Relaxed structures: I4/mmm Sr4P2O(001) on P3221 SiO2(10-11)

3 cells of Sr4P2O(001) on 2 of SiO2(10-11), with [010] along [1-210]; the film is strained by +1.6% and −4.9% in the plane and +1.1% along its normal. The learned potential PET-MAD placed the film on the substrate, for up to three pairs of terminations. DFT then relaxed up to 6 Å on each side of the interface, with the rest of the substrate held and the rest of the film rigid, and the same atoms of each slab alone.

The interface (81 O, 18 P, 36 Si and 36 Sr atoms), relaxed in r2SCAN+rVV10:
171
Lattice="4.874 0 0 0 13.6808 0 0 0 56" pbc="T T F"
O 3.217 0.142 6.989
O 0.78 6.982 6.989
O 3.18 5.485 7.136
O 0.743 12.325 7.136
Si 2.142 6.693 7.599
Si 4.579 13.533 7.599
O 1.702 3.316 7.721
O 4.139 10.157 7.721
Si 2.88 4.304 8.179
Si 0.443 11.144 8.179
O 0.51 1.047 8.334
O 2.947 7.887 8.334
Si 0.67 2.579 8.727
O 4.133 3.442 8.743
Si 3.107 9.419 8.727
O 1.696 10.282 8.743
O 1.983 5.482 9.178
O 4.42 12.323 9.178
O 1.455 2.608 10.176
O 3.892 9.449 10.176
O 3.413 0.697 10.547
O 0.976 7.538 10.547
Si 1.172 5.924 10.568
Si 3.609 12.764 10.568
O 4.59 5.261 10.769
O 2.153 12.101 10.769
Si 2.519 1.904 11.186
Si 0.082 8.745 11.186
O 2.13 5.372 11.744
O 4.567 12.213 11.744
O 3.544 3.045 11.765
O 1.107 9.886 11.765
Si 3.569 4.657 11.892
Si 1.132 11.497 11.892
O 1.675 1.264 12.402
O 4.112 8.105 12.402
O 4.112 5.041 13.36
O 1.675 11.881 13.36
Si 1.132 1.648 13.87
Si 3.569 8.488 13.87
O 1.107 3.26 13.996
O 3.544 10.1 13.996
O 4.529 1.033 14.065
O 2.092 7.874 14.065
Si 0.173 4.455 14.541
Si 2.61 11.295 14.541
O 2.092 1.036 15.018
O 4.529 7.876 15.018
O 1.107 5.65 15.086
O 3.544 12.49 15.086
Si 3.569 0.421 15.213
Si 1.132 7.262 15.213
O 4.112 3.869 15.723
O 1.675 10.709 15.723
O 4.112 0.805 16.681
O 1.675 7.645 16.681
Si 3.569 4.253 17.191
Si 1.132 11.093 17.191
O 3.544 5.864 17.318
O 1.107 12.705 17.318
O 2.092 3.638 17.386
O 4.529 10.478 17.386
Si 0.173 0.219 17.863
Si 2.61 7.059 17.863
O 4.529 3.641 18.34
O 2.092 10.481 18.34
O 1.107 1.414 18.408
O 3.544 8.255 18.408
Si 1.132 3.026 18.535
Si 3.569 9.866 18.535
O 1.675 6.474 19.045
O 4.112 13.314 19.045
O 1.675 3.41 20.003
O 4.112 10.25 20.003
Si 1.162 6.807 20.535
Si 3.458 13.622 20.482
O 4.564 6.165 20.583
O 1.992 12.943 20.634
O 3.408 1.541 20.666
O 1.003 8.4 20.806
Si 2.623 2.843 21.19
Si 0.012 9.59 21.257
O 3.669 3.974 21.643
O 2.178 6.186 21.642
O 4.408 12.989 21.622
Si 3.679 5.582 21.793
O 0.955 10.77 21.842
Si 1.012 12.389 21.805
O 3.756 9.055 22.313
O 1.777 2.455 22.503
O 4.42 5.98 23.157
O 1.56 12.862 23.243
Si 3.139 9.418 23.766
O 3.407 11.008 23.965
Si 1.429 2.691 24.052
O 1.591 9.065 24.119
O 0.086 1.869 24.278
O 1.171 4.247 24.43
Si 2.508 12.322 24.416
Si 0.084 5.47 24.616
O 3.713 13.391 24.661
O 3.975 8.594 24.898
O 2.572 2.091 25.076
O 0.952 6.774 25.206
Si 3.961 1.175 25.332
Si 0.681 8.396 25.336
O 3.698 5.13 25.504
O 1.876 11.986 25.818
Sr 4.542 11.735 26.462
Sr 3.068 6.916 26.983
Sr 2.8 3.543 27.081
P 4.687 1.02 27.405
P 0.758 9.064 27.45
P 0.484 5.103 28.249
Sr 2.578 0.526 29.486
Sr 2.84 9.653 29.699
Sr 0.31 2.83 30.18
Sr 2.826 5.089 30.227
Sr 0.424 7.324 30.186
O 2.804 11.956 30.201
O 2.758 2.71 30.286
O 2.867 7.452 30.371
Sr 0.345 11.97 30.458
P 0.377 0.536 32.26
P 0.377 5.096 32.26
P 0.377 9.656 32.26
Sr 2.814 2.816 32.892
Sr 2.814 7.376 32.892
Sr 2.814 11.936 32.892
Sr 0.377 0.535 35.303
Sr 0.377 5.096 35.303
Sr 0.377 9.656 35.303
P 2.814 2.817 35.935
P 2.814 7.377 35.935
P 2.814 11.937 35.935
O 0.377 0.535 38.126
Sr 2.814 0.536 38.127
Sr 0.377 2.816 38.126
O 0.377 5.096 38.126
Sr 2.814 5.096 38.127
Sr 0.377 7.376 38.126
O 0.377 9.656 38.126
Sr 2.814 9.656 38.127
Sr 0.377 11.936 38.126
P 2.814 2.816 40.318
P 2.814 7.376 40.318
P 2.814 11.936 40.318
Sr 0.377 0.535 40.95
Sr 0.377 5.096 40.95
Sr 0.377 9.656 40.95
Sr 2.814 2.816 43.36
Sr 2.814 7.376 43.36
Sr 2.814 11.936 43.36
P 0.377 0.536 43.993
P 0.377 5.097 43.993
P 0.377 9.657 43.993
Sr 2.813 0.536 46.175
Sr 2.813 5.096 46.175
Sr 2.813 9.656 46.175
Sr 0.379 2.816 46.333
Sr 0.379 7.377 46.333
Sr 0.379 11.937 46.333
O 2.816 2.815 46.453
O 2.816 7.375 46.453
O 2.816 11.935 46.453
P 0.373 0.533 48.428
P 0.373 5.093 48.428
P 0.373 9.654 48.428
Sr 2.817 2.824 49.006
Sr 2.817 7.384 49.006
Sr 2.817 11.945 49.006

The strained slab of I4/mmm Sr4P2O(001) alone (9 O, 18 P and 36 Sr atoms), relaxed in r2SCAN+rVV10:
63
Lattice="4.874 0 0 0 13.6808 0 0 0 35.84" pbc="T T F"
Sr 2.772 2.815 7.074
Sr 2.769 7.375 7.076
Sr 2.771 11.936 7.075
P 0.331 0.532 7.634
P 0.331 5.094 7.635
P 0.331 9.653 7.635
O 2.77 2.813 9.584
O 2.769 7.373 9.589
O 2.77 11.934 9.588
Sr 0.332 2.813 9.722
Sr 0.332 7.373 9.725
Sr 0.332 11.933 9.724
Sr 2.768 0.533 9.876
Sr 2.768 5.093 9.875
Sr 2.767 9.654 9.874
P 0.332 0.533 12.056
P 0.332 5.094 12.056
P 0.332 9.654 12.056
Sr 2.77 2.813 12.688
Sr 2.77 7.374 12.688
Sr 2.77 11.934 12.688
Sr 0.333 0.533 15.098
Sr 0.333 5.093 15.098
Sr 0.333 9.654 15.098
P 2.77 2.814 15.73
P 2.77 7.375 15.73
P 2.77 11.935 15.73
O 0.333 0.533 17.922
Sr 2.77 0.534 17.922
Sr 0.333 2.813 17.921
O 0.333 5.094 17.922
Sr 2.77 5.094 17.922
Sr 0.333 7.374 17.921
O 0.333 9.654 17.922
Sr 2.77 9.654 17.922
Sr 0.333 11.934 17.921
P 2.769 2.814 20.113
P 2.769 7.374 20.113
P 2.769 11.934 20.113
Sr 0.333 0.533 20.745
Sr 0.333 5.093 20.745
Sr 0.333 9.654 20.745
Sr 2.77 2.813 23.156
Sr 2.77 7.374 23.156
Sr 2.77 11.934 23.156
P 0.333 0.534 23.788
P 0.333 5.095 23.788
P 0.333 9.655 23.788
Sr 2.769 0.533 25.97
Sr 2.769 5.094 25.97
Sr 2.769 9.654 25.97
Sr 0.334 2.814 26.128
Sr 0.334 7.375 26.128
Sr 0.334 11.935 26.128
O 2.772 2.813 26.248
O 2.772 7.373 26.248
O 2.772 11.933 26.248
P 0.329 0.531 28.224
P 0.329 5.091 28.224
P 0.329 9.651 28.224
Sr 2.773 2.822 28.802
Sr 2.773 7.382 28.802
Sr 2.773 11.942 28.802

The interface (81 O, 18 P, 36 Si and 36 Sr atoms), relaxed in r2SCAN+rVV10:
171
Lattice="4.874 0 0 0 13.6808 0 0 0 57.6" pbc="T T F"
O 4.256 2.595 7.034
O 1.819 9.435 7.034
Si 3.633 3.105 8.327
Si 1.196 9.945 8.327
O 3.651 4.836 8.526
O 1.214 11.677 8.526
O 2.072 2.795 8.714
O 4.509 9.635 8.714
Si 3.029 5.871 9.489
Si 0.592 12.712 9.489
O 1.151 0.482 9.585
O 3.588 7.322 9.585
O 4.458 2.668 9.723
O 2.021 9.509 9.723
Si 1.095 2.146 9.776
Si 3.532 8.986 9.776
O 1.733 5.514 10.331
O 4.17 12.354 10.331
O 1.631 2.411 11.283
O 4.068 9.251 11.283
Si 1.123 5.906 11.805
Si 3.56 12.747 11.805
O 3.544 0.659 11.909
O 4.487 5.304 11.9
O 1.107 7.499 11.909
O 2.05 12.145 11.9
Si 2.595 1.862 12.435
Si 0.158 8.702 12.435
O 2.075 5.252 12.921
O 4.512 12.092 12.921
O 3.544 3.045 12.98
O 1.107 9.886 12.98
Si 3.569 4.657 13.107
Si 1.132 11.497 13.107
O 1.675 1.264 13.617
O 4.112 8.105 13.617
O 4.112 5.041 14.575
O 1.675 11.881 14.575
Si 1.132 1.648 15.085
Si 3.569 8.488 15.085
O 1.107 3.26 15.211
O 3.544 10.1 15.211
O 4.529 1.033 15.28
O 2.092 7.874 15.28
Si 0.173 4.455 15.756
Si 2.61 11.295 15.756
O 2.092 1.036 16.233
O 4.529 7.876 16.233
O 1.107 5.65 16.301
O 3.544 12.49 16.301
Si 3.569 0.421 16.428
Si 1.132 7.262 16.428
O 4.112 3.869 16.938
O 1.675 10.709 16.938
O 4.112 0.805 17.896
O 1.675 7.645 17.896
Si 3.569 4.253 18.406
Si 1.132 11.093 18.406
O 3.544 5.864 18.533
O 1.107 12.705 18.533
O 2.092 3.638 18.601
O 4.529 10.478 18.601
Si 0.173 0.219 19.078
Si 2.61 7.059 19.078
O 1.107 1.414 19.623
O 4.529 3.641 19.555
O 3.544 8.255 19.623
O 2.092 10.481 19.555
Si 1.132 3.026 19.75
Si 3.569 9.866 19.75
O 1.675 6.474 20.26
O 4.112 13.314 20.26
O 1.675 3.41 21.218
O 4.112 10.25 21.218
Si 3.53 13.603 21.732
O 2.083 12.891 21.8
Si 1.48 6.812 21.856
O 1.037 8.368 21.918
O 3.38 1.515 21.968
Si 2.571 2.825 22.427
Si 0.109 9.595 22.402
O 0.411 5.871 22.594
O 2.828 6.527 22.705
O 3.619 3.954 22.847
O 4.546 13.017 22.844
O 1.047 10.763 23.003
Si 1.147 12.383 23.021
Si 3.897 5.471 23.3
O 3.822 9.094 23.393
O 1.624 2.495 23.701
O 1.854 12.84 24.389
O 1.539 8.707 24.765
Si 3.069 9.265 24.786
O 3.948 5.439 24.927
Si 1.121 2.453 25.21
O 4.583 1.675 25.251
O 3.261 10.752 25.378
O 3.891 8.227 25.763
Si 2.281 12.092 25.827
O 0.963 3.903 25.942
Si 0.641 8.129 26.005
O 2.156 1.684 26.232
O 1.021 6.548 26.189
Si 0.005 5.234 26.284
O 3.597 13.094 26.303
Si 3.651 1.016 26.398
O 0.929 8.932 27.334
O 4.249 1.492 27.836
Sr 0.122 11.264 27.82
Sr 2.912 7.81 28.096
P 4.082 5.019 28.354
Sr 1.44 2.905 28.465
P 3.725 1.021 29.51
P 3.377 10.011 29.803
Sr 1.026 5.572 31.284
Sr 1.19 0.885 31.512
Sr 1.028 10.039 31.488
O 1.212 3.288 31.718
Sr 3.553 12.259 31.752
Sr 3.622 3.196 31.859
O 1.124 7.714 32.037
Sr 3.538 7.916 31.995
O 1.126 12.34 32.071
P 3.59 0.952 33.848
P 3.59 5.512 33.848
P 3.59 10.072 33.848
Sr 1.154 3.231 34.48
Sr 1.154 7.792 34.48
Sr 1.154 12.352 34.48
Sr 3.591 0.951 36.891
Sr 3.591 5.512 36.891
Sr 3.591 10.072 36.891
P 1.154 3.233 37.523
P 1.154 7.793 37.523
P 1.154 12.353 37.523
Sr 1.154 0.952 39.715
O 3.591 0.952 39.714
Sr 3.591 3.232 39.714
Sr 1.154 5.512 39.715
O 3.591 5.512 39.714
Sr 3.591 7.792 39.714
Sr 1.154 10.072 39.715
O 3.591 10.072 39.714
Sr 3.591 12.352 39.714
P 1.153 3.232 41.906
P 1.153 7.792 41.906
P 1.153 12.352 41.906
Sr 3.591 0.951 42.538
Sr 3.591 5.512 42.538
Sr 3.591 10.072 42.538
Sr 1.154 3.231 44.948
Sr 1.154 7.792 44.948
Sr 1.154 12.352 44.948
P 3.591 0.952 45.581
P 3.591 5.513 45.581
P 3.591 10.073 45.581
Sr 1.153 0.952 47.763
Sr 1.153 5.512 47.763
Sr 1.153 10.072 47.763
Sr 3.592 3.232 47.921
Sr 3.592 7.793 47.921
Sr 3.592 12.353 47.921
O 1.156 3.231 48.041
O 1.156 7.791 48.041
O 1.156 12.351 48.041
P 3.587 0.949 50.016
P 3.587 5.509 50.016
P 3.587 10.07 50.016
Sr 1.157 3.24 50.594
Sr 1.157 7.8 50.594
Sr 1.157 12.361 50.594
